Relaxed structures from a DFT study of the gas-phase oxidative addition Rh(C2H4)Cp + Si2H6 → Rh(C2H4)(SiH3)2Cp

They can include metastable forms and fragments. Learned potentials proposed many of the starting structures.

A free molecule (7 C, 15 H, 1 Rh and 2 Si atoms, singlet), relaxed in ωB97X-D3(BJ):
25
pbc="F F F"
Rh -0.028 0.06 0.132
C -1.947 0.916 0.425
H -1.921 1.437 1.387
H -2.355 1.51 -0.396
C -2.061 -0.494 0.399
H -2.146 -1.06 1.332
H -2.552 -0.966 -0.458
C 2.138 0.002 0.228
H 2.747 -0.155 -0.661
C 1.747 1.27 0.772
H 1.976 2.247 0.349
C 0.995 1.017 1.951
H 0.536 1.774 2.588
C 0.951 -0.396 2.17
H 0.456 -0.9 3
C 1.664 -1.027 1.117
H 1.837 -2.097 1.003
Si -0.231 -1.748 -1.297
H -0.676 -2.959 -0.544
H 1.09 -2.102 -1.897
H -1.182 -1.599 -2.434
Si -0.231 1.1 -1.919
H -1.587 1.003 -2.529
H 0.73 0.606 -2.951
H 0.051 2.56 -1.768
